Relaxed structures: I23 Bi12SiO20(100) on I41/a CaMoO4(001)

1 cell of Bi12SiO20(100) on 4 of CaMoO4(001), with [001] along [100]; the film is strained by +3.5% and +3.5% in the plane and −1.4% along its normal. The learned potential PET-MAD placed the film on the substrate, for up to three pairs of terminations. DFT then relaxed up to 6 Å on each side of the interface, with the rest of the substrate held and the rest of the film rigid, and the same atoms of each slab alone.

The interface (48 Bi, 28 Ca, 28 Mo, 192 O and 4 Si atoms), relaxed in r2SCAN+rVV10:
300
Lattice="10.4184 0 0 0 10.4184 0 0 0 53.76" pbc="T T F"
O 4.327 1.164 7.43
O 9.536 1.164 7.43
O 0.876 4.057 7.428
O 6.085 4.057 7.428
O 4.327 6.373 7.43
O 9.536 6.373 7.43
O 0.876 9.266 7.428
O 6.085 9.266 7.428
Mo 5.205 0.004 8.403
Mo 10.415 0.004 8.403
Mo 5.205 5.213 8.403
Mo 10.415 5.213 8.403
Ca 2.602 2.605 8.457
Ca 7.811 2.605 8.457
Ca 2.602 7.814 8.457
Ca 7.811 7.814 8.457
O 1.283 0.893 9.307
O 6.492 0.893 9.307
O 3.923 4.317 9.306
O 9.132 4.317 9.306
O 1.283 6.103 9.307
O 6.492 6.103 9.307
O 3.923 9.527 9.306
O 9.132 9.527 9.306
O 3.955 1.758 10.242
O 9.164 1.758 10.242
O 1.255 3.451 10.245
O 6.464 3.451 10.245
O 3.955 6.967 10.242
O 9.164 6.967 10.242
O 1.255 8.66 10.245
O 6.464 8.66 10.245
Ca 2.603 0 11.18
Ca 7.812 0 11.18
Mo 0 2.604 11.185
Mo 5.209 2.604 11.185
Ca 2.603 5.21 11.18
Ca 7.812 5.21 11.18
Mo 0 7.814 11.185
Mo 5.209 7.814 11.185
O 0.802 1.357 12.156
O 6.011 1.357 12.156
O 4.406 3.852 12.156
O 9.616 3.852 12.156
O 0.802 6.566 12.156
O 6.011 6.566 12.156
O 4.406 9.061 12.156
O 9.616 9.061 12.156
O 3.404 1.343 13.066
O 8.613 1.343 13.066
O 1.805 3.866 13.066
O 7.015 3.866 13.066
O 3.404 6.552 13.066
O 8.613 6.552 13.066
O 1.805 9.076 13.066
O 7.015 9.076 13.066
Ca 0 0 14.034
Ca 5.209 0 14.034
Mo 2.605 2.605 14.034
Mo 7.814 2.605 14.034
Ca 0 5.209 14.034
Ca 5.209 5.209 14.034
Mo 2.605 7.814 14.034
Mo 7.814 7.814 14.034
O 1.343 1.805 15.001
O 6.552 1.805 15.001
O 3.866 3.404 15.001
O 9.076 3.404 15.001
O 1.343 7.015 15.001
O 6.552 7.015 15.001
O 3.866 8.613 15.001
O 9.076 8.613 15.001
O 3.866 0.799 15.892
O 9.076 0.799 15.892
O 1.343 4.41 15.892
O 6.552 4.41 15.892
O 3.866 6.008 15.892
O 9.076 6.008 15.892
O 1.343 9.619 15.892
O 6.552 9.619 15.892
Mo 2.605 0 16.86
Mo 7.814 0 16.86
Ca 0 2.605 16.86
Ca 5.209 2.605 16.86
Mo 2.605 5.209 16.86
Mo 7.814 5.209 16.86
Ca 0 7.814 16.86
Ca 5.209 7.814 16.86
O 1.805 1.262 17.828
O 7.015 1.262 17.828
O 3.404 3.947 17.828
O 8.613 3.947 17.828
O 1.805 6.471 17.828
O 7.015 6.471 17.828
O 3.404 9.156 17.828
O 8.613 9.156 17.828
O 4.41 1.262 18.718
O 9.619 1.262 18.718
O 0.799 3.947 18.718
O 6.008 3.947 18.718
O 4.41 6.471 18.718
O 9.619 6.471 18.718
O 0.799 9.156 18.718
O 6.008 9.156 18.718
Mo 0 0 19.686
Mo 5.209 0 19.686
Ca 2.605 2.605 19.686
Ca 7.814 2.605 19.686
Mo 0 5.209 19.686
Mo 5.209 5.209 19.686
Ca 2.605 7.814 19.686
Ca 7.814 7.814 19.686
O 1.262 0.799 20.654
O 6.471 0.799 20.654
O 3.947 4.41 20.654
O 9.156 4.41 20.654
O 1.262 6.008 20.654
O 6.471 6.008 20.654
O 3.947 9.619 20.654
O 9.156 9.619 20.654
O 9.153 1.804 21.52
O 1.266 3.406 21.519
O 9.202 6.992 21.498
O 1.218 8.635 21.498
O 3.94 1.851 21.581
O 6.48 3.358 21.581
O 3.993 6.996 21.616
O 6.427 8.631 21.616
Ca 2.631 0.048 22.511
Ca 7.747 0.049 22.523
Mo 0.001 2.605 22.466
Ca 2.674 5.161 22.522
Ca 7.79 5.162 22.511
Mo 0.001 7.814 22.482
Mo 5.21 2.604 22.579
Mo 5.21 7.814 22.612
O 0.785 1.346 23.445
O 9.636 3.865 23.445
O 0.922 6.576 23.401
O 9.498 9.053 23.401
O 5.952 1.292 23.514
O 4.471 3.919 23.512
O 6.118 6.614 23.579
O 4.302 9.013 23.579
O 8.755 6.517 24.214
O 1.665 9.112 24.214
O 3.448 1.35 24.373
O 8.542 1.469 24.363
O 1.881 3.741 24.36
O 6.975 3.861 24.375
O 3.525 6.514 24.442
O 6.896 9.114 24.443
Ca 10.211 0.073 25.108
Ca 0.213 5.137 25.108
Mo 7.799 7.717 25.134
Mo 2.623 7.911 25.134
Mo 2.512 2.434 25.442
Mo 7.913 2.777 25.444
Ca 5.289 0.129 25.564
Ca 5.137 5.083 25.559
O 1.384 7.11 26.135
O 9.039 8.519 26.134
O 1.605 1.001 26.209
O 8.823 4.207 26.21
O 6.801 6.819 26.264
O 3.621 8.809 26.263
O 6.615 2.145 26.404
O 3.811 3.068 26.399
O 9.37 1.702 26.867
O 1.057 3.505 26.862
Si 0.006 2.604 27.739
O 4.054 5.508 27.716
O 6.384 10.12 27.714
Bi 8.794 5.582 28.072
Bi 1.646 10.048 28.069
Bi 2.079 5.861 28.215
Bi 8.36 9.77 28.212
O 3.526 0.366 28.387
O 6.915 4.846 28.392
O 0.803 1.569 28.789
O 9.632 3.64 28.79
O 2.636 7.742 29.167
O 7.804 7.886 29.165
Bi 5.435 5.929 29.487
Bi 5.004 9.702 29.488
Bi 6.987 2.478 29.578
Bi 3.453 2.734 29.577
O 8.257 0.515 30.052
O 2.182 4.694 30.052
O 9.952 6.16 30.152
O 0.487 9.469 30.153
O 5.291 1.251 30.278
O 5.148 3.962 30.278
O 7.181 5.841 31.027
O 3.262 9.791 31.027
Bi 10.216 0.809 31.064
Bi 0.221 4.403 31.069
Bi 8.35 7.57 31.157
Bi 2.09 8.065 31.159
O 2.701 2.379 31.495
O 7.74 2.833 31.495
O 4.129 6.98 31.921
O 6.313 8.649 31.92
Bi 3.365 0.696 32.734
Bi 7.079 4.523 32.732
O 9.058 0.014 32.77
O 1.385 5.198 32.768
Si 5.223 7.813 32.856
O 1.401 0.011 32.979
Bi 7.107 0.727 33.014
Bi 3.335 4.485 33.008
O 9.045 5.197 32.982
O 6.122 6.793 33.804
O 4.329 8.825 33.817
O 7.826 2.43 34.196
O 2.625 2.773 34.191
Bi 1.91 7.547 34.611
Bi 8.531 8.07 34.609
Bi 0.171 0.752 34.67
Bi 10.275 4.446 34.677
O 3.172 5.765 34.846
O 7.273 9.854 34.848
O 5.048 1.194 35.305
O 5.392 4.006 35.315
O 0.19 6.399 35.374
O 10.253 9.219 35.368
O 2.062 0.552 35.866
O 8.387 4.651 35.872
Bi 5.087 5.953 35.984
Bi 5.355 9.667 35.985
Bi 3.317 2.375 36.104
Bi 7.141 2.832 36.109
O 7.875 7.668 36.53
O 2.564 7.954 36.531
O 9.4 1.722 36.873
O 1.037 3.482 36.862
O 3.849 5.223 37.733
Bi 8.575 5.905 37.698
Bi 1.87 9.732 37.696
O 6.595 10.407 37.731
Si 0.013 2.603 37.819
O 6.61 5.22 37.943
O 3.836 10.406 37.946
Bi 1.897 5.936 37.977
Bi 8.544 9.694 37.972
O 0.913 1.584 38.768
O 9.538 3.615 38.78
O 2.617 7.639 39.159
O 7.834 7.982 39.155
Bi 7.119 2.338 39.574
Bi 3.322 2.861 39.573
Bi 5.38 5.961 39.633
Bi 5.066 9.655 39.641
O 8.381 0.556 39.81
O 2.064 4.644 39.811
O 5.399 1.19 40.338
O 5.044 4.01 40.332
O 10.257 6.403 40.269
O 0.183 9.215 40.279
O 7.272 5.761 40.83
O 3.178 9.86 40.835
Bi 10.296 0.744 40.948
Bi 0.146 4.458 40.948
Bi 8.526 7.584 41.068
Bi 1.931 8.041 41.073
O 2.609 2.421 41.452
O 7.832 2.784 41.45
O 4.103 7.066 41.895
O 6.343 8.563 41.904
O 9.107 0.025 42.697
Bi 3.336 0.773 42.661
Bi 7.108 4.44 42.658
O 1.334 5.184 42.698
Si 5.223 7.809 42.82
O 1.376 0.003 42.857
Bi 7.146 0.66 42.923
Bi 3.295 4.547 42.921
O 9.07 5.208 42.855
O 5.909 6.672 43.821
O 4.537 8.938 43.833
O 7.777 2.419 44.044
O 2.669 2.786 44.045
Bi 0.37 0.597 44.649
Bi 10.075 4.615 44.646
O 3.206 5.701 44.739
O 7.241 9.933 44.746
Bi 2.048 7.546 44.848
Bi 8.403 8.088 44.842
O 5.167 1.287 45.292
O 5.269 3.92 45.285
O 0.224 6.454 45.394
O 10.211 9.183 45.41
O 2.365 0.454 45.476
O 8.073 4.753 45.464
Bi 5.171 6.13 45.826
Bi 5.282 9.492 45.833
Bi 3.434 2.274 45.902
Bi 7.006 2.931 45.897
O 3.608 7.762 46.285
O 6.843 7.86 46.276

The strained slab of I23 Bi12SiO20(100) alone (48 Bi, 80 O and 4 Si atoms), relaxed in r2SCAN+rVV10:
132
Lattice="10.4184 0 0 0 10.4184 0 0 0 33.6" pbc="T T F"
O 9.385 1.663 7.281
O 1.067 3.551 7.281
O 6.514 0.368 8.027
O 3.937 4.848 8.025
Bi 1.986 5.411 7.984
Bi 8.464 10.221 7.981
Si 0.017 2.607 8.093
Bi 8.803 5.833 8.335
Bi 1.65 9.796 8.337
O 3.485 0.286 8.477
O 6.965 4.926 8.474
O 0.915 1.575 9.044
O 9.536 3.639 9.044
O 7.896 7.743 9.09
O 2.556 7.887 9.093
Bi 5.337 5.816 9.511
Bi 5.115 9.814 9.514
Bi 7.003 2.532 9.63
Bi 3.446 2.68 9.627
O 8.479 0.508 9.969
O 1.974 4.699 9.969
O 9.836 6.134 10.23
O 0.619 9.498 10.232
O 5.288 1.284 10.428
O 5.163 3.927 10.426
O 7.084 5.89 11.111
O 3.375 9.738 11.115
Bi 10.301 0.85 11.151
Bi 0.149 4.364 11.154
Bi 8.232 7.646 11.165
Bi 2.222 7.986 11.169
O 2.682 2.413 11.571
O 7.77 2.794 11.572
O 4.162 6.959 11.954
O 6.291 8.668 11.952
O 9.064 0.013 12.824
Bi 3.372 0.695 12.789
Bi 7.085 4.522 12.787
O 1.392 5.197 12.822
Si 5.229 7.812 12.91
O 1.407 0.01 13.034
O 9.052 5.196 13.037
Bi 7.113 0.726 13.069
Bi 3.341 4.484 13.063
O 6.128 6.792 13.859
O 4.336 8.824 13.871
O 7.832 2.429 14.25
O 2.631 2.772 14.246
Bi 0.177 0.751 14.725
Bi 10.281 4.445 14.732
Bi 1.916 7.546 14.665
Bi 8.538 8.069 14.664
O 3.178 5.764 14.901
O 7.279 9.853 14.902
O 5.054 1.193 15.36
O 5.399 4.005 15.37
O 0.197 6.398 15.429
O 10.26 9.218 15.423
O 2.069 0.551 15.921
O 8.394 4.65 15.927
Bi 5.094 5.952 16.039
Bi 5.362 9.666 16.039
Bi 3.323 2.374 16.159
Bi 7.147 2.831 16.164
O 7.881 7.667 16.585
O 2.57 7.953 16.585
O 9.407 1.722 16.927
O 1.044 3.481 16.917
O 3.855 5.222 17.787
Bi 8.581 5.905 17.752
Bi 1.876 9.731 17.75
O 6.601 10.406 17.786
Si 0.02 2.602 17.873
O 6.617 5.219 17.997
Bi 1.904 5.935 18.032
Bi 8.55 9.693 18.026
O 3.842 10.405 18
O 0.919 1.583 18.822
O 9.545 3.614 18.835
O 2.623 7.638 19.213
O 7.841 7.981 19.209
Bi 7.125 2.337 19.629
Bi 3.329 2.86 19.627
Bi 5.386 5.96 19.688
Bi 5.072 9.654 19.695
O 8.387 0.555 19.864
O 2.07 4.644 19.866
O 10.264 6.402 20.323
O 0.189 9.214 20.333
O 5.406 1.189 20.392
O 5.05 4.009 20.386
O 7.278 5.76 20.884
O 3.185 9.859 20.89
Bi 10.303 0.743 21.002
Bi 0.152 4.457 21.002
Bi 8.532 7.583 21.122
Bi 1.938 8.04 21.127
O 2.615 2.42 21.506
O 7.838 2.783 21.505
O 4.11 7.065 21.95
O 6.35 8.562 21.959
Bi 3.343 0.772 22.715
Bi 7.114 4.439 22.712
O 9.114 0.024 22.752
O 1.341 5.183 22.752
O 1.382 0.002 22.911
O 9.076 5.208 22.909
Si 5.23 7.808 22.875
Bi 7.152 0.659 22.977
Bi 3.301 4.546 22.975
O 5.916 6.671 23.876
O 4.544 8.937 23.888
O 7.783 2.418 24.099
O 2.675 2.785 24.099
Bi 0.376 0.597 24.703
Bi 10.081 4.614 24.701
O 3.212 5.7 24.793
O 7.248 9.932 24.801
Bi 2.055 7.545 24.902
Bi 8.409 8.087 24.896
O 5.173 1.286 25.346
O 5.275 3.919 25.34
O 0.23 6.453 25.449
O 2.372 0.453 25.53
O 8.079 4.752 25.519
O 10.217 9.182 25.465
Bi 5.177 6.129 25.88
Bi 5.289 9.491 25.887
Bi 3.44 2.273 25.957
Bi 7.013 2.931 25.951
O 3.615 7.761 26.339
O 6.85 7.859 26.33

The interface (48 Bi, 28 Ca, 28 Mo, 192 O and 4 Si atoms), relaxed in r2SCAN+rVV10:
300
Lattice="10.4184 0 0 0 10.4184 0 0 0 53.76" pbc="T T F"
O 0.876 4.057 7.15
O 6.085 4.057 7.15
O 0.876 9.266 7.15
O 6.085 9.266 7.15
O 4.327 1.164 7.152
O 9.536 1.164 7.152
O 4.327 6.373 7.152
O 9.536 6.373 7.152
Mo 5.205 0.004 8.125
Mo 10.415 0.004 8.125
Mo 5.205 5.213 8.125
Mo 10.415 5.213 8.125
Ca 2.602 2.605 8.178
Ca 7.811 2.605 8.178
Ca 2.602 7.814 8.178
Ca 7.811 7.814 8.178
O 1.283 0.893 9.029
O 6.492 0.893 9.029
O 3.923 4.317 9.028
O 9.132 4.317 9.028
O 1.283 6.103 9.029
O 6.492 6.103 9.029
O 3.923 9.527 9.028
O 9.132 9.527 9.028
O 3.955 1.758 9.964
O 9.164 1.758 9.964
O 1.255 3.451 9.966
O 6.464 3.451 9.966
O 3.955 6.967 9.964
O 9.164 6.967 9.964
O 1.255 8.66 9.966
O 6.464 8.66 9.966
Ca 2.603 0 10.902
Ca 7.812 0 10.902
Mo 0 2.604 10.906
Mo 5.209 2.604 10.906
Ca 2.603 5.21 10.902
Ca 7.812 5.21 10.902
Mo 0 7.814 10.906
Mo 5.209 7.814 10.906
O 0.802 1.357 11.878
O 6.011 1.357 11.878
O 4.406 3.852 11.878
O 9.616 3.852 11.878
O 0.802 6.566 11.878
O 6.011 6.566 11.878
O 4.406 9.061 11.878
O 9.616 9.061 11.878
O 3.404 1.343 12.787
O 8.613 1.343 12.787
O 1.805 3.866 12.787
O 7.015 3.866 12.787
O 3.404 6.552 12.787
O 8.613 6.552 12.787
O 1.805 9.076 12.787
O 7.015 9.076 12.787
Ca 0 0 13.755
Ca 5.209 0 13.755
Mo 2.605 2.605 13.755
Mo 7.814 2.605 13.755
Ca 0 5.209 13.755
Ca 5.209 5.209 13.755
Mo 2.605 7.814 13.755
Mo 7.814 7.814 13.755
O 1.343 1.805 14.723
O 6.552 1.805 14.723
O 3.866 3.404 14.723
O 9.076 3.404 14.723
O 1.343 7.015 14.723
O 6.552 7.015 14.723
O 3.866 8.613 14.723
O 9.076 8.613 14.723
O 3.866 0.799 15.613
O 9.076 0.799 15.613
O 1.343 4.41 15.613
O 6.552 4.41 15.613
O 3.866 6.008 15.613
O 9.076 6.008 15.613
O 1.343 9.619 15.613
O 6.552 9.619 15.613
Mo 2.605 0 16.581
Mo 7.814 0 16.581
Ca 0 2.605 16.581
Ca 5.209 2.605 16.581
Mo 2.605 5.209 16.581
Mo 7.814 5.209 16.581
Ca 0 7.814 16.581
Ca 5.209 7.814 16.581
O 1.805 1.262 17.549
O 7.015 1.262 17.549
O 3.404 3.947 17.549
O 8.613 3.947 17.549
O 1.805 6.471 17.549
O 7.015 6.471 17.549
O 3.404 9.156 17.549
O 8.613 9.156 17.549
O 4.41 1.262 18.44
O 9.619 1.262 18.44
O 0.799 3.947 18.44
O 6.008 3.947 18.44
O 4.41 6.471 18.44
O 9.619 6.471 18.44
O 0.799 9.156 18.44
O 6.008 9.156 18.44
Mo 0 0 19.408
Mo 5.209 0 19.408
Ca 2.605 2.605 19.408
Ca 7.814 2.605 19.408
Mo 0 5.209 19.408
Mo 5.209 5.209 19.408
Ca 2.605 7.814 19.408
Ca 7.814 7.814 19.408
O 1.262 0.799 20.376
O 6.471 0.799 20.376
O 3.947 4.41 20.376
O 9.156 4.41 20.376
O 1.262 6.008 20.376
O 6.471 6.008 20.376
O 3.947 9.619 20.376
O 9.156 9.619 20.376
O 1.209 3.423 21.234
O 3.972 7.03 21.237
O 1.242 8.604 21.247
O 3.99 1.769 21.277
O 9.182 1.773 21.274
O 6.451 3.437 21.262
O 9.146 7.038 21.279
O 6.489 8.583 21.333
Mo 0 2.599 22.225
Mo 5.222 2.608 22.236
Ca 2.589 5.23 22.189
Ca 7.814 5.292 22.242
Mo 0.003 7.816 22.241
Ca 2.662 10.341 22.241
Mo 5.199 7.793 22.282
Ca 7.758 10.354 22.276
O 0.723 6.46 23.12
O 0.9 1.361 23.169
O 6.123 1.452 23.247
O 4.316 3.81 23.195
O 9.496 3.792 23.19
O 9.533 9.036 23.208
O 4.498 9.108 23.222
O 6.066 6.57 23.251
O 3.464 6.617 23.867
O 1.668 3.849 23.988
O 6.939 3.996 24.032
O 1.741 8.947 23.968
O 3.477 1.224 24.097
O 8.681 1.25 24.066
O 8.665 6.599 24.383
O 6.97 9.094 24.505
Mo 7.818 2.646 24.799
Mo 2.497 2.502 24.853
Ca 5.026 5.261 24.923
Ca 0.11 10.324 24.854
Ca 0.033 5.273 25.043
Mo 2.625 7.737 25.034
Mo 7.978 7.92 25.381
Ca 5.17 10.362 25.547
O 9.051 3.4 25.827
O 1.272 1.719 25.891
O 6.626 1.986 25.94
O 3.573 3.368 25.93
O 1.26 7.025 25.856
O 3.542 8.87 25.998
O 9.266 8.851 26.2
O 3.807 6.258 26.439
O 7.047 7.061 26.601
O 3.911 0.747 27.51
O 6.622 9.921 27.567
O 10.119 5.715 27.67
Bi 8.209 0.865 27.799
Bi 8.308 4.631 27.955
Bi 4.884 2.645 28.136
Bi 1.177 2.891 28.186
Bi 3.49 6.325 28.425
O 1.877 8.178 28.401
O 4.534 8.178 28.651
O 6.871 2.223 28.761
O 9.585 3.047 28.765
Bi 10.339 7.6 28.834
O 1.085 0.927 28.931
O 5.314 4.976 28.941
Bi 3.066 9.945 29.018
Bi 6.547 8.406 29.096
O 8.554 0.083 29.703
O 8.172 5.472 29.848
O 2.067 3.655 30.032
O 4.208 2.046 30.131
O 0.466 6.622 30.65
O 5.831 9.659 30.71
Bi 10.261 0.892 30.823
Bi 6.255 4.897 30.854
Si 3.12 2.901 31.059
O 5.717 6.864 31.128
O 0.586 9.421 31.088
Bi 6.592 1.124 31.197
Bi 10.093 4.761 31.207
O 3.97 3.981 31.942
O 2.284 1.871 32.007
O 8.258 0.282 32.336
O 8.558 5.649 32.397
Bi 2.893 6.253 32.736
Bi 3.416 10.05 32.735
Bi 6.516 7.992 32.795
Bi 10.21 8.307 32.803
O 5.2 0.89 32.973
O 1.111 4.992 32.972
O 9.77 2.771 33.441
O 6.958 3.115 33.431
O 1.745 7.973 33.5
O 4.565 8.328 33.494
O 6.316 6.101 33.992
O 10.415 10.194 33.998
Bi 5.013 2.808 34.11
Bi 1.299 3.076 34.11
Bi 8.596 1.022 34.235
Bi 8.139 4.847 34.23
O 3.014 0.289 34.656
O 3.3 5.6 34.656
O 9.246 7.126 34.988
O 7.487 9.181 34.998
Bi 5.078 6.293 35.821
Bi 1.251 10.007 35.823
O 5.753 1.569 35.857
O 0.569 4.314 35.858
Si 8.368 8.15 35.944
O 0.566 1.553 36.068
O 5.752 4.327 36.071
Bi 1.282 6.266 36.103
Bi 5.04 10.038 36.097
O 7.348 7.25 36.893
O 9.38 9.043 36.906
O 3.328 0.329 37.28
O 2.985 5.546 37.284
Bi 8.102 1.044 37.7
Bi 8.625 4.841 37.698
Bi 1.307 2.783 37.759
Bi 5.001 3.097 37.766
O 10.409 6.1 37.937
O 6.32 10.201 37.935
O 4.561 7.98 38.404
O 1.749 8.325 38.394
O 6.954 2.764 38.463
O 9.774 3.119 38.457
O 1.107 0.892 38.955
O 5.206 4.985 38.961
Bi 10.223 8.017 39.073
Bi 6.508 8.285 39.073
Bi 3.387 6.232 39.198
Bi 2.93 10.056 39.193
O 8.509 0.39 39.619
O 8.223 5.498 39.619
O 4.037 1.917 39.951
O 2.278 3.972 39.961
Bi 10.287 1.084 40.784
Bi 6.461 4.798 40.786
O 0.544 6.778 40.82
O 5.778 9.524 40.822
Si 3.159 2.941 40.908
O 5.775 6.762 41.031
O 0.543 9.537 41.034
Bi 6.491 1.057 41.066
Bi 10.249 4.829 41.06
O 2.227 1.931 41.865
O 4.083 3.943 41.877
O 8.158 0.369 42.294
O 8.575 5.51 42.292
O 5.06 1.12 42.718
O 1.249 4.769 42.721
Bi 2.979 5.939 42.688
Bi 6.609 8.015 42.682
Bi 10.119 8.284 42.684
Bi 3.335 10.356 42.688
O 9.682 2.867 43.418
O 7.047 3.019 43.415
O 1.483 7.527 43.593
O 4.832 8.774 43.6
O 6.27 6.201 43.894
O 0.043 10.1 43.895
Bi 8.443 1.153 44.235
Bi 8.289 4.727 44.235
Bi 5.152 2.833 44.311
Bi 1.16 3.053 44.315
O 3.213 0.269 44.762
O 3.107 5.617 44.76
O 9.403 7.252 44.822
O 7.337 9.048 44.812
O 6.058 1.192 45.336
O 0.257 4.695 45.341
Bi 1.177 6.526 45.514
Bi 5.143 9.777 45.514
O 0.184 1.652 45.824
O 6.127 4.23 45.826
Si 8.368 8.152 45.767
Bi 5.56 6.183 45.885
Bi 0.758 10.12 45.884
O 7.424 7.102 46.582
O 9.311 9.202 46.582

The strained slab of I23 Bi12SiO20(100) alone (48 Bi, 80 O and 4 Si atoms), relaxed in r2SCAN+rVV10:
132
Lattice="10.4184 0 0 0 10.4184 0 0 0 33.6" pbc="T T F"
O 3.112 1.303 7.265
O 3.231 4.548 7.268
Bi 8.057 1.145 7.658
Bi 1.486 2.886 7.742
Bi 4.859 2.966 7.74
Bi 8.707 4.701 7.659
O 6.227 0.076 8.074
O 0.119 5.767 8.083
O 4.536 7.914 8.154
O 1.816 8.348 8.161
O 7.069 2.871 8.286
O 9.694 2.973 8.289
Bi 3.455 6.086 8.71
Bi 2.894 10.184 8.708
O 1.058 0.926 8.824
O 5.29 4.92 8.823
Bi 10.395 7.771 8.886
Bi 6.372 8.496 8.881
O 8.557 0.389 9.512
O 8.206 5.457 9.512
O 4.282 2.204 9.722
O 2.064 3.642 9.725
Bi 10.319 1.018 10.643
Bi 6.445 4.827 10.644
Si 3.174 2.923 10.735
O 0.546 6.78 10.698
O 5.801 9.485 10.695
O 5.818 6.794 10.846
O 0.527 9.47 10.848
Bi 6.561 1.03 10.912
Bi 10.206 4.817 10.908
O 2.39 1.829 11.655
O 3.959 4.014 11.655
O 8.209 0.299 12.103
O 8.556 5.542 12.101
Bi 2.91 6.236 12.498
Bi 3.433 10.032 12.496
Bi 6.533 7.974 12.557
Bi 10.227 8.289 12.564
O 5.216 0.873 12.735
O 1.128 4.974 12.734
O 9.787 2.753 13.202
O 6.975 3.098 13.193
O 1.762 7.955 13.262
O 4.582 8.311 13.256
O 6.333 6.083 13.753
O 0.014 10.176 13.759
Bi 5.03 2.79 13.872
Bi 1.316 3.058 13.872
Bi 8.613 1.005 13.997
Bi 8.156 4.829 13.992
O 3.031 0.271 14.418
O 3.316 5.582 14.418
O 9.263 7.108 14.75
O 7.504 9.164 14.76
O 5.77 1.551 15.618
O 0.586 4.297 15.62
Bi 5.095 6.276 15.583
Bi 1.268 9.989 15.585
Si 8.385 8.132 15.706
O 0.583 1.535 15.83
O 5.769 4.31 15.833
Bi 1.299 6.248 15.865
Bi 5.057 10.02 15.859
O 7.365 7.232 16.655
O 9.396 9.025 16.668
O 3.345 0.311 17.042
O 3.002 5.528 17.046
Bi 8.119 1.026 17.462
Bi 1.324 2.765 17.521
Bi 5.018 3.08 17.528
Bi 8.642 4.823 17.46
O 0.007 6.082 17.698
O 6.337 10.183 17.697
O 6.971 2.746 18.225
O 9.791 3.101 18.219
O 4.578 7.962 18.166
O 1.766 8.307 18.156
O 1.124 0.874 18.717
O 5.223 4.967 18.723
Bi 10.239 8 18.835
Bi 6.525 8.268 18.835
Bi 3.404 6.214 18.96
Bi 2.947 10.038 18.955
O 8.526 0.373 19.381
O 8.24 5.48 19.381
O 4.054 1.899 19.713
O 2.295 3.954 19.723
Bi 10.304 1.067 20.546
Bi 6.478 4.78 20.548
O 0.561 6.76 20.582
O 5.795 9.506 20.583
Si 3.175 2.923 20.669
Bi 6.508 1.039 20.828
Bi 10.266 4.811 20.822
O 5.792 6.744 20.793
O 0.56 9.519 20.796
O 2.244 1.914 21.627
O 4.1 3.925 21.639
O 8.175 0.351 22.056
O 8.592 5.492 22.053
Bi 2.996 5.922 22.45
Bi 6.626 7.997 22.444
Bi 10.136 8.267 22.446
O 5.077 1.102 22.48
O 1.266 4.752 22.483
Bi 3.352 10.338 22.45
O 9.699 2.849 23.18
O 7.064 3.001 23.177
O 1.5 7.509 23.355
O 4.848 8.756 23.362
O 6.287 6.184 23.656
O 0.06 10.082 23.657
Bi 8.46 1.136 23.997
Bi 8.306 4.71 23.997
Bi 5.168 2.816 24.073
Bi 1.177 3.035 24.076
O 3.23 0.251 24.524
O 3.124 5.599 24.522
O 9.42 7.234 24.584
O 7.354 9.03 24.574
O 6.075 1.174 25.098
O 0.274 4.677 25.103
Bi 1.194 6.508 25.276
Bi 5.16 9.759 25.276
Si 8.385 8.134 25.529
O 0.201 1.634 25.586
O 6.144 4.213 25.588
Bi 5.577 6.166 25.647
Bi 0.775 10.102 25.646
O 7.441 7.084 26.344
O 9.328 9.184 26.343
